Relaxed point defects in Re16Al16AsSi15 (P4mm)

Each is one defect in a periodic cell, named by the atoms that it adds and removes. Nearby atoms may have rearranged, and its site needn't be the most stable one. Unless it was free, the lattice is the bulk crystal's, which may come from another functional.

One interstitial H atom (Al16AsHRe16Si15), relaxed in r2SCAN with the lattice free:
49
Lattice="-0.0005 -0.0005 8.0241 9.0176 -0.0099 16.0476 -0.0099 9.0176 16.0476" pbc="T T T"
Al 0.01 0.001 2.583
H 1.135 1.125 7.173
Re 2.252 2.242 8.009
Al 2.254 2.244 10.63
Al -0.004 4.51 10.63
Re 0 2.261 12.027
Si 2.275 2.265 13.239
Si 0 4.533 13.223
Al 4.508 2.242 14.647
Al 2.252 4.498 14.647
Al 0 6.714 14.657
Re 6.763 2.238 16.045
Re 4.503 4.493 16.041
Re 2.247 6.753 16.045
Re -0.008 9.009 16.049
Re 0 4.51 16.056
Si 4.514 2.246 17.275
Si 2.255 4.504 17.275
Si -0.003 6.754 17.279
Al 6.757 2.247 18.659
Al 4.509 4.499 18.656
Al 2.257 6.747 18.659
Re 4.507 2.246 20.045
Re 2.256 4.497 20.045
Re -0.005 6.754 20.043
Si 6.727 2.253 21.261
Si 4.507 4.497 21.276
Si 2.263 6.717 21.261
Al 8.919 2.386 22.644
Al 2.396 8.909 22.644
Al 6.756 4.502 22.672
Al 4.512 6.746 22.672
Si 8.996 2.264 25.32
Si 6.755 4.501 25.293
Si 4.511 6.745 25.293
Si 2.274 8.986 25.32
Al 6.757 6.747 26.68
Al 4.51 9.004 26.678
Re 6.758 4.499 28.074
Re 4.509 6.748 28.074
Re 2.261 9.008 28.074
Si 6.748 6.738 29.301
Si 4.533 9.008 29.271
Al 6.714 9.007 30.705
Re 6.769 6.759 32.088
Re 4.51 9.008 32.103
Si 6.754 9.005 33.327
Re 6.754 9.002 36.091
As 9.006 8.996 37.347
